Relaxed crystal structures

Ta2PtSn3 (I4/mmm), relaxed in r2SCAN:
{"group": "I4/mmm", "cell": {"a": 3.99, "c": 30.886}, "sites": [["Ta", "4c", 0, 0.5, 0], ["Ta", "4e", 0, 0, 0.1793], ["Pt", "4e", 0, 0, 0.4381], ["Sn", "4d", 0, 0.5, 0.25], ["Sn", "4e", 0, 0, 0.0812], ["Sn", "4e", 0, 0, 0.3504]]}

Ta2PtSn3 (Cmcm), relaxed in r2SCAN:
{"group": "Cmcm", "cell": {"a": 4.849, "b": 21.71, "c": 4.849}, "sites": [["Ta", "4c", 0, 0.0315, 0.25], ["Ta", "4c", 0, 0.4697, 0.25], ["Sn", "4c", 0, 0.8912, 0.25], ["Sn", "4c", 0, 0.6089, 0.25], ["Pt", "4c", 0, 0.1811, 0.25], ["Sn", "4c", 0, 0.75, 0.25]]}

Ta2PtSn3 (Cmmm), relaxed in r2SCAN:
{"group": "Cmmm", "cell": {"a": 5.658, "b": 9.938, "c": 4.86}, "sites": [["Ta", "4e", 0.25, 0.25, 0], ["Pt", "2b", 0.5, 0, 0], ["Sn", "2a", 0, 0, 0], ["Sn", "4j", 0, 0.3131, 0.5]]}

Ta2PtSn3 (P-4m2), relaxed in r2SCAN:
{"group": "P-4m2", "cell": {"a": 3.885, "c": 8.219}, "sites": [["Pt", "1a", 0, 0, 0], ["Sn", "1b", 0.5, 0.5, 0], ["Ta", "2g", 0, 0.5, 0.2497], ["Sn", "2g", 0, 0.5, 0.6154]]}

Ta2PtSn3 (P-3m1), relaxed in r2SCAN:
{"group": "P-3m1", "cell": {"a": 4.632, "c": 90.532}, "sites": [["Ta", "2d", "1/3", "2/3", 0.0053], ["Ta", "2c", 0, 0, 0.0159], ["Ta", "2d", "2/3", "1/3", 0.0265], ["Ta", "2d", "1/3", "2/3", 0.0372], ["Ta", "2c", 0, 0, 0.048], ["Ta", "2d", "2/3", "1/3", 0.0585], ["Ta", "2d", "1/3", "2/3", 0.069], ["Ta", "2c", 0, 0, 0.08], ["Ta", "2d", "2/3", "1/3", 0.0904], ["Ta", "2d", "1/3", "2/3", 0.1003], ["Ta", "2c", 0, 0, 0.112], ["Ta", "2d", "2/3", "1/3", 0.1217], ["Sn", "2d", "1/3", "2/3", 0.132], ["Pt", "2c", 0, 0, 0.1437], ["Sn", "2d", "2/3", "1/3", 0.1546], ["Sn", "2c", 0, 0, 0.1746], ["Pt", "2d", "2/3", "1/3", 0.1848], ["Sn", "2d", "1/3", "2/3", 0.1947], ["Sn", "2d", "2/3", "1/3", 0.2155], ["Pt", "2d", "1/3", "2/3", 0.2254], ["Sn", "2c", 0, 0, 0.2356], ["Sn", "2d", "1/3", "2/3", 0.2562], ["Pt", "2c", 0, 0, 0.2664], ["Sn", "2d", "2/3", "1/3", 0.2764], ["Sn", "2c", 0, 0, 0.2972], ["Pt", "2d", "2/3", "1/3", 0.3071], ["Sn", "2d", "1/3", "2/3", 0.3169], ["Sn", "2d", "2/3", "1/3", 0.3385], ["Pt", "2d", "1/3", "2/3", 0.3467], ["Sn", "2c", 0, 0, 0.3581], ["Sn", "2c", 0, 0, 0.3899], ["Sn", "2d", "1/3", "2/3", 0.4004], ["Sn", "2d", "1/3", "2/3", 0.4318], ["Sn", "2d", "2/3", "1/3", 0.4423], ["Sn", "2d", "2/3", "1/3", 0.4738], ["Sn", "2c", 0, 0, 0.4843]]}

Ta6Pt (R-3m), relaxed in r2SCAN:
{"group": "R-3m", "cell": {"a": 4.64, "c": 19.633}, "sites": [["Pt", "3a", 0, 0, 0], ["Ta", "6c", 0, 0, 0.1422], ["Ta", "6c", 0, 0, 0.2863], ["Ta", "6c", 0, 0, 0.429]]}

Ta2PtSn3 (P-3m1), relaxed in r2SCAN:
{"group": "P-3m1", "cell": {"a": 4.602, "c": 96.299}, "sites": [["Ta", "2d", "1/3", "2/3", 0.0049], ["Ta", "2c", 0, 0, 0.0146], ["Ta", "2d", "2/3", "1/3", 0.0246], ["Pt", "2d", "1/3", "2/3", 0.0341], ["Ta", "2c", 0, 0, 0.0441], ["Ta", "2d", "2/3", "1/3", 0.0538], ["Ta", "2d", "1/3", "2/3", 0.0635], ["Ta", "2c", 0, 0, 0.0733], ["Ta", "2d", "2/3", "1/3", 0.0827], ["Pt", "2d", "1/3", "2/3", 0.0933], ["Ta", "2c", 0, 0, 0.1028], ["Ta", "2d", "2/3", "1/3", 0.1124], ["Ta", "2d", "1/3", "2/3", 0.1221], ["Ta", "2c", 0, 0, 0.1319], ["Pt", "2d", "2/3", "1/3", 0.1408], ["Sn", "2d", "1/3", "2/3", 0.152], ["Sn", "2d", "2/3", "1/3", 0.171], ["Pt", "2d", "1/3", "2/3", 0.1806], ["Sn", "2c", 0, 0, 0.1902], ["Sn", "2d", "1/3", "2/3", 0.2095], ["Pt", "2c", 0, 0, 0.2191], ["Sn", "2d", "2/3", "1/3", 0.2285], ["Sn", "2c", 0, 0, 0.2486], ["Pt", "2d", "2/3", "1/3", 0.2566], ["Sn", "2d", "1/3", "2/3", 0.2674], ["Sn", "2d", "1/3", "2/3", 0.2972], ["Sn", "2c", 0, 0, 0.3072], ["Sn", "2c", 0, 0, 0.3368], ["Sn", "2d", "2/3", "1/3", 0.3468], ["Sn", "2d", "2/3", "1/3", 0.3763], ["Sn", "2d", "1/3", "2/3", 0.3864], ["Sn", "2d", "1/3", "2/3", 0.4159], ["Sn", "2c", 0, 0, 0.4259], ["Sn", "2c", 0, 0, 0.4554], ["Sn", "2d", "2/3", "1/3", 0.4655], ["Sn", "2d", "2/3", "1/3", 0.495]]}

Ta2PtSn3 (P2/m), relaxed in r2SCAN:
{"group": "P2/m", "cell": {"a": 5.127, "b": 5.156, "c": 67.379, "beta": 86.23}, "sites": [["Pt", "1a", 0, 0, 0], ["Ta", "2n", 0.2502, 0.5, 0], ["Ta", "2m", 0.4832, 0, 0.0193], ["Pt", "2n", 0.4664, 0.5, 0.0386], ["Ta", "4o", -0.0332, 0.2499, 0.0384], ["Ta", "2m", 0.4493, 0, 0.0579], ["Pt", "2m", -0.0667, 0, 0.0765], ["Ta", "2n", 0.1833, 0.5, 0.0773], ["Ta", "2n", 0.6829, 0.5, 0.0772], ["Ta", "2m", 0.4163, 0, 0.0963], ["Pt", "2n", 0.3998, 0.5, 0.1162], ["Ta", "4o", -0.0997, 0.2518, 0.1147], ["Ta", "2m", 0.3828, 0, 0.1357], ["Pt", "2m", -0.1306, 0, 0.1501], ["Ta", "2n", 0.1127, 0.5, 0.1548], ["Ta", "2n", 0.6144, 0.5, 0.1553], ["Pt", "2m", 0.3497, 0, 0.1744], ["Pt", "2n", -0.1762, 0.5, 0.1941], ["Sn", "2n", 0.3192, 0.5, 0.1961], ["Sn", "2m", -0.1608, 0, 0.1906], ["Sn", "2m", 0.3252, 0, 0.2237], ["Sn", "2n", 0.6525, 0.5, 0.2346], ["Sn", "2m", -0.1327, 0, 0.2536], ["Sn", "2n", 0.1787, 0.5, 0.2669], ["Sn", "2m", 0.4195, 0, 0.2855], ["Sn", "2n", 0.71, 0.5, 0.3007], ["Sn", "2m", -0.0321, 0, 0.3182], ["Sn", "2n", 0.2557, 0.5, 0.3337], ["Sn", "2m", 0.5274, 0, 0.3513], ["Sn", "2n", 0.8098, 0.5, 0.3673], ["Sn", "2m", 0.0725, 0, 0.3839], ["Sn", "2n", 0.3532, 0.5, 0.4006], ["Sn", "2m", 0.6233, 0, 0.4172], ["Sn", "2n", 0.9037, 0.5, 0.4337], ["Sn", "2m", 0.1749, 0, 0.4502], ["Sn", "2n", 0.4491, 0.5, 0.4667], ["Sn", "2m", 0.7262, 0, 0.4836], ["Sn", "1f", 0, 0.5, 0.5]]}

Ta2PtSn3 (Pmma), relaxed in r2SCAN:
{"group": "Pmma", "cell": {"a": 4.519, "b": 4.583, "c": 87.686}, "sites": [["Ta", "2e", 0.25, 0, 0.0093], ["Ta", "2f", 0.75, 0.5, 0.0099], ["Ta", "2e", 0.75, 0, 0.0286], ["Pt", "2f", 0.25, 0.5, 0.0287], ["Ta", "2e", 0.25, 0, 0.0472], ["Ta", "2f", 0.75, 0.5, 0.048], ["Ta", "2e", 0.75, 0, 0.0665], ["Ta", "2f", 0.25, 0.5, 0.0674], ["Pt", "2e", 0.25, 0, 0.087], ["Ta", "2f", 0.75, 0.5, 0.0861], ["Sn", "2e", 0.75, 0, 0.1059], ["Ta", "2f", 0.25, 0.5, 0.1042], ["Pt", "2f", 0.75, 0.5, 0.1242], ["Sn", "2f", 0.25, 0.5, 0.1404], ["Ta", "2e", 0.75, 0, 0.1399], ["Pt", "2e", 0.25, 0, 0.1575], ["Sn", "2e", 0.75, 0, 0.1745], ["Ta", "2f", 0.25, 0.5, 0.1747], ["Pt", "2f", 0.75, 0.5, 0.191], ["Sn", "2f", 0.25, 0.5, 0.2098], ["Ta", "2e", 0.75, 0, 0.2092], ["Pt", "2e", 0.25, 0, 0.2235], ["Sn", "2e", 0.75, 0, 0.2423], ["Sn", "2f", 0.75, 0.5, 0.2615], ["Sn", "2f", 0.25, 0.5, 0.2806], ["Sn", "2e", 0.25, 0, 0.2997], ["Sn", "2e", 0.75, 0, 0.3189], ["Sn", "2f", 0.75, 0.5, 0.3378], ["Sn", "2f", 0.25, 0.5, 0.3571], ["Sn", "2e", 0.25, 0, 0.3759], ["Sn", "2e", 0.75, 0, 0.3952], ["Sn", "2f", 0.75, 0.5, 0.4141], ["Sn", "2f", 0.25, 0.5, 0.4334], ["Sn", "2e", 0.25, 0, 0.4523], ["Sn", "2e", 0.75, 0, 0.4715], ["Sn", "2f", 0.75, 0.5, 0.4904]]}

Ta2PtSn3 (P3m1), relaxed in r2SCAN:
{"group": "P3m1", "cell": {"a": 4.61, "c": 103.43}, "sites": [["Sn", "1b", "1/3", "2/3", 0], ["Sn", "1c", "2/3", "1/3", 0.0128], ["Pt", "1a", 0, 0, 0.0256], ["Ta", "1b", "1/3", "2/3", 0.0316], ["Ta", "1c", "2/3", "1/3", 0.0415], ["Ta", "1a", 0, 0, 0.0509], ["Ta", "1b", "1/3", "2/3", 0.0592], ["Pt", "1c", "2/3", "1/3", 0.0689], ["Ta", "1a", 0, 0, 0.078], ["Ta", "1b", "1/3", "2/3", 0.087], ["Ta", "1c", "2/3", "1/3", 0.0961], ["Ta", "1a", 0, 0, 0.1054], ["Ta", "1b", "1/3", "2/3", 0.1143], ["Ta", "1c", "2/3", "1/3", 0.1236], ["Pt", "1a", 0, 0, 0.1327], ["Ta", "1b", "1/3", "2/3", 0.1416], ["Ta", "1c", "2/3", "1/3", 0.1508], ["Ta", "1a", 0, 0, 0.1597], ["Ta", "1b", "1/3", "2/3", 0.1692], ["Ta", "1c", "2/3", "1/3", 0.1781], ["Ta", "1a", 0, 0, 0.1873], ["Pt", "1b", "1/3", "2/3", 0.1963], ["Ta", "1c", "2/3", "1/3", 0.2053], ["Ta", "1a", 0, 0, 0.2146], ["Ta", "1b", "1/3", "2/3", 0.2235], ["Ta", "1c", "2/3", "1/3", 0.2328], ["Ta", "1a", 0, 0, 0.2419], ["Ta", "1b", "1/3", "2/3", 0.2507], ["Pt", "1c", "2/3", "1/3", 0.2601], ["Ta", "1a", 0, 0, 0.2694], ["Ta", "1b", "1/3", "2/3", 0.2781], ["Ta", "1c", "2/3", "1/3", 0.2871], ["Ta", "1a", 0, 0, 0.2963], ["Pt", "1b", "1/3", "2/3", 0.3045], ["Sn", "1c", "2/3", "1/3", 0.3149], ["Sn", "1b", "1/3", "2/3", 0.3326], ["Pt", "1c", "2/3", "1/3", 0.3415], ["Sn", "1a", 0, 0, 0.3505], ["Sn", "1c", "2/3", "1/3", 0.3684], ["Pt", "1a", 0, 0, 0.3774], ["Sn", "1b", "1/3", "2/3", 0.3864], ["Sn", "1a", 0, 0, 0.4045], ["Pt", "1b", "1/3", "2/3", 0.4135], ["Sn", "1c", "2/3", "1/3", 0.4225], ["Sn", "1b", "1/3", "2/3", 0.4406], ["Pt", "1c", "2/3", "1/3", 0.4496], ["Sn", "1a", 0, 0, 0.4585], ["Sn", "1c", "2/3", "1/3", 0.4766], ["Pt", "1a", 0, 0, 0.4857], ["Sn", "1b", "1/3", "2/3", 0.4944], ["Sn", "1a", 0, 0, 0.5126], ["Pt", "1b", "1/3", "2/3", 0.5214], ["Sn", "1c", "2/3", "1/3", 0.5302], ["Sn", "1b", "1/3", "2/3", 0.549], ["Pt", "1c", "2/3", "1/3", 0.5563], ["Sn", "1a", 0, 0, 0.5666], ["Sn", "1a", 0, 0, 0.5944], ["Sn", "1c", "2/3", "1/3", 0.6037], ["Sn", "1c", "2/3", "1/3", 0.6312], ["Sn", "1b", "1/3", "2/3", 0.6405], ["Sn", "1b", "1/3", "2/3", 0.668], ["Sn", "1a", 0, 0, 0.6773], ["Sn", "1a", 0, 0, 0.7048], ["Sn", "1c", "2/3", "1/3", 0.7141], ["Sn", "1c", "2/3", "1/3", 0.7416], ["Sn", "1b", "1/3", "2/3", 0.7509], ["Sn", "1b", "1/3", "2/3", 0.7783], ["Sn", "1a", 0, 0, 0.7877], ["Sn", "1a", 0, 0, 0.8151], ["Sn", "1c", "2/3", "1/3", 0.8244], ["Sn", "1c", "2/3", "1/3", 0.8519], ["Sn", "1b", "1/3", "2/3", 0.8612], ["Sn", "1b", "1/3", "2/3", 0.8887], ["Sn", "1a", 0, 0, 0.898], ["Sn", "1a", 0, 0, 0.9255], ["Sn", "1c", "2/3", "1/3", 0.9348], ["Sn", "1c", "2/3", "1/3", 0.9624], ["Sn", "1b", "1/3", "2/3", 0.9719]]}

Ta2PtSn3 (P4/mmm), relaxed in r2SCAN:
{"group": "P4/mmm", "cell": {"a": 7.05, "c": 7.895}, "sites": [["Ta", "4l", 0.2705, 0, 0], ["Ta", "2g", 0, 0, 0.2698], ["Sn", "8r", 0.2793, 0.2793, 0.2951], ["Pt", "1d", 0.5, 0.5, 0.5], ["Pt", "2e", 0, 0.5, 0.5], ["Sn", "1c", 0.5, 0.5, 0]]}

Ta2PtSn3 (P-3m1), relaxed in r2SCAN:
{"group": "P-3m1", "cell": {"a": 4.613, "c": 94.528}, "sites": [["Ta", "2d", "1/3", "2/3", 0.005], ["Ta", "2c", 0, 0, 0.0149], ["Ta", "2d", "2/3", "1/3", 0.025], ["Pt", "2d", "1/3", "2/3", 0.0347], ["Ta", "2c", 0, 0, 0.0449], ["Ta", "2d", "2/3", "1/3", 0.0548], ["Ta", "2d", "1/3", "2/3", 0.0645], ["Ta", "2c", 0, 0, 0.0745], ["Ta", "2d", "2/3", "1/3", 0.0841], ["Pt", "2d", "1/3", "2/3", 0.0947], ["Ta", "2c", 0, 0, 0.1045], ["Ta", "2d", "2/3", "1/3", 0.1142], ["Ta", "2d", "1/3", "2/3", 0.1241], ["Ta", "2c", 0, 0, 0.134], ["Pt", "2d", "2/3", "1/3", 0.143], ["Sn", "2d", "1/3", "2/3", 0.1545], ["Sn", "2d", "2/3", "1/3", 0.1739], ["Pt", "2d", "1/3", "2/3", 0.1835], ["Sn", "2c", 0, 0, 0.1936], ["Sn", "2d", "1/3", "2/3", 0.213], ["Pt", "2c", 0, 0, 0.223], ["Sn", "2d", "2/3", "1/3", 0.2328], ["Sn", "2c", 0, 0, 0.2525], ["Pt", "2d", "2/3", "1/3", 0.2618], ["Sn", "2d", "1/3", "2/3", 0.2721], ["Sn", "2d", "2/3", "1/3", 0.292], ["Sn", "2c", 0, 0, 0.3036], ["Sn", "2c", 0, 0, 0.3338], ["Sn", "2d", "1/3", "2/3", 0.344], ["Sn", "2d", "1/3", "2/3", 0.3741], ["Sn", "2d", "2/3", "1/3", 0.3843], ["Sn", "2d", "2/3", "1/3", 0.4144], ["Sn", "2c", 0, 0, 0.4246], ["Sn", "2c", 0, 0, 0.4547], ["Sn", "2d", "1/3", "2/3", 0.4648], ["Sn", "2d", "1/3", "2/3", 0.4949]]}

Ta2PtSn3 (P2/c), relaxed in r2SCAN:
{"group": "P2/c", "cell": {"a": 6.459, "b": 24.215, "c": 6.649, "beta": 90.08}, "sites": [["Ta", "2e", 0, 0.0001, 0.25], ["Ta", "2e", 0, 0.1339, 0.25], ["Ta", "2e", 0, 0.8649, 0.25], ["Ta", "2f", 0.5, 1, 0.25], ["Ta", "4g", 0.2485, 0.0686, 0.9999], ["Ta", "4g", 0.2489, 0.0684, 0.5003], ["Pt", "2e", 0, 0.6207, 0.25], ["Pt", "2f", 0.5, 0.1294, 0.25], ["Pt", "2f", 0.5, 0.3797, 0.25], ["Pt", "2f", 0.5, 0.8708, 0.25], ["Sn", "4g", 0.1643, 0.3239, 0.0868], ["Sn", "4g", 0.1663, 0.4408, 0.4165], ["Sn", "4g", 0.2621, 0.2056, -0.0006], ["Sn", "4g", 0.2649, 0.205, 0.4997], ["Sn", "4g", 0.3322, 0.4409, 0.9157], ["Sn", "4g", 0.3379, 0.3236, 0.5859]]}

Ta2PtSn3 (Pmma), relaxed in PBEsol:
{"group": "Pmma", "cell": {"a": 8.412, "b": 4.1, "c": 6.959}, "sites": [["Ta", "2a", 0, 0, 0], ["Ta", "2f", 0.25, 0.5, 0.0339], ["Pt", "2e", 0.25, 0, 0.7289], ["Sn", "2e", 0.25, 0, 0.3335], ["Sn", "4j", 0.0355, 0.5, 0.6975]]}
